Relaxed structures: P6/mmm VB2(10-11) on Fm-3m Al(100)

8 cells of VB2(10-11) on 12 of Al(100), with [10-1-2] along [010]; the film is strained by +0.3% and −0.1% in the plane and +0.2% along its normal. The learned potential PET-MAD placed the film on the substrate, for up to three pairs of terminations. DFT then relaxed up to 6 Å on each side of the interface, with the rest of the substrate held and the rest of the film rigid, and the same atoms of each slab alone.

The strained slab of P6/mmm VB2(10-11) alone (96 B and 48 V atoms), relaxed in r2SCAN+rVV10:
144
Lattice="-5.6254 5.6254 0 -8.4381 -8.4381 0 0 0 24" pbc="T T F"
B -9.17 -7.693 6.81
B -7.06 -5.583 6.81
B -10.928 -3.825 6.81
B -4.951 -3.474 6.81
B -8.818 -1.716 6.81
B -2.841 -1.364 6.81
B -6.709 0.394 6.81
B -4.599 2.503 6.81
B -7.667 -7.086 7.191
V -9.273 -5.48 7.216
B -11.534 -5.328 7.191
B -5.558 -4.977 7.191
V -13.14 -3.722 7.216
V -7.164 -3.371 7.216
B -9.425 -3.219 7.191
B -3.448 -2.867 7.191
V -11.031 -1.613 7.216
V -5.054 -1.261 7.216
B -7.315 -1.109 7.191
B -1.338 -0.758 7.191
V -8.921 0.497 7.216
V -2.944 0.848 7.216
B -5.206 1 7.191
V -6.812 2.606 7.216
B -10.79 -6.073 8.707
B -8.681 -3.963 8.707
B -12.548 -2.205 8.707
B -6.571 -1.853 8.707
B -10.439 -0.096 8.707
B -4.462 0.256 8.707
B -8.329 2.014 8.707
B -6.22 4.123 8.707
V -9.175 -7.687 9.082
V -7.066 -5.578 9.082
V -10.934 -3.82 9.082
V -4.957 -3.468 9.082
V -8.824 -1.71 9.082
V -2.847 -1.359 9.082
V -6.715 0.399 9.082
V -4.605 2.509 9.082
B -9.328 -5.425 9.382
B -13.195 -3.667 9.382
B -7.218 -3.316 9.382
B -11.086 -1.558 9.382
B -5.109 -1.206 9.382
B -8.976 0.552 9.382
B -2.999 0.903 9.382
B -6.867 2.661 9.382
B -8.531 -6.222 10.688
B -12.399 -4.464 10.688
B -6.422 -4.112 10.688
B -10.289 -2.354 10.688
B -4.312 -2.003 10.688
B -8.18 -0.245 10.688
B -2.203 0.107 10.688
B -6.07 1.865 10.688
V -10.793 -6.069 11.027
V -8.684 -3.96 11.027
V -12.551 -2.202 11.027
V -6.574 -1.85 11.027
V -10.442 -0.092 11.027
V -4.465 0.259 11.027
V -8.332 2.017 11.027
V -6.223 4.127 11.027
B -9.189 -7.674 11.342
B -7.079 -5.564 11.342
B -10.947 -3.806 11.342
B -4.97 -3.455 11.342
B -8.837 -1.697 11.342
B -2.86 -1.345 11.342
B -6.728 0.413 11.342
B -4.618 2.522 11.342
B -10.151 -4.602 12.65
B -14.018 -2.844 12.65
B -8.041 -2.493 12.65
B -11.909 -0.735 12.65
B -5.932 -0.383 12.65
B -9.799 1.375 12.65
B -3.822 1.726 12.65
B -7.69 3.484 12.65
V -8.545 -6.209 12.977
V -12.413 -4.451 12.977
V -6.436 -4.099 12.977
V -10.303 -2.341 12.977
V -4.326 -1.99 12.977
V -8.194 -0.232 12.977
V -2.217 0.12 12.977
V -6.084 1.878 12.977
B -10.814 -6.05 13.299
B -8.704 -3.94 13.299
B -12.572 -2.182 13.299
B -6.595 -1.831 13.299
B -10.462 -0.073 13.299
B -4.485 0.279 13.299
B -8.353 2.037 13.299
B -6.243 4.146 13.299
B -10.021 -6.842 14.61
B -7.912 -4.733 14.61
B -11.779 -2.975 14.61
B -5.802 -2.623 14.61
B -9.67 -0.865 14.61
B -3.693 -0.514 14.61
B -7.56 1.244 14.61
B -5.45 3.354 14.61
V -10.173 -4.581 14.901
V -14.041 -2.823 14.901
V -8.064 -2.471 14.901
V -11.931 -0.714 14.901
V -5.954 -0.362 14.901
V -9.822 1.396 14.901
V -3.845 1.748 14.901
V -7.712 3.506 14.901
B -8.565 -6.189 15.273
B -12.432 -4.431 15.273
B -6.455 -4.079 15.273
B -10.323 -2.321 15.273
B -4.346 -1.97 15.273
B -8.213 -0.212 15.273
B -2.236 0.14 15.273
B -6.104 1.898 15.273
B -7.815 -6.939 16.769
V -10.085 -6.779 16.773
B -11.682 -5.181 16.769
B -5.705 -4.83 16.769
V -7.975 -4.67 16.773
B -9.573 -3.072 16.769
V -11.843 -2.912 16.773
B -3.596 -2.72 16.769
V -5.866 -2.56 16.773
B -7.463 -0.962 16.769
V -9.733 -0.802 16.773
B -1.486 -0.611 16.769
V -3.756 -0.451 16.773
B -5.354 1.147 16.769
V -7.624 1.307 16.773
V -5.514 3.417 16.773
B -10.175 -4.579 17.194
B -14.042 -2.821 17.194
B -8.065 -2.47 17.194
B -11.933 -0.712 17.194
B -5.956 -0.36 17.194
B -9.823 1.398 17.194
B -3.846 1.749 17.194
B -7.714 3.507 17.194
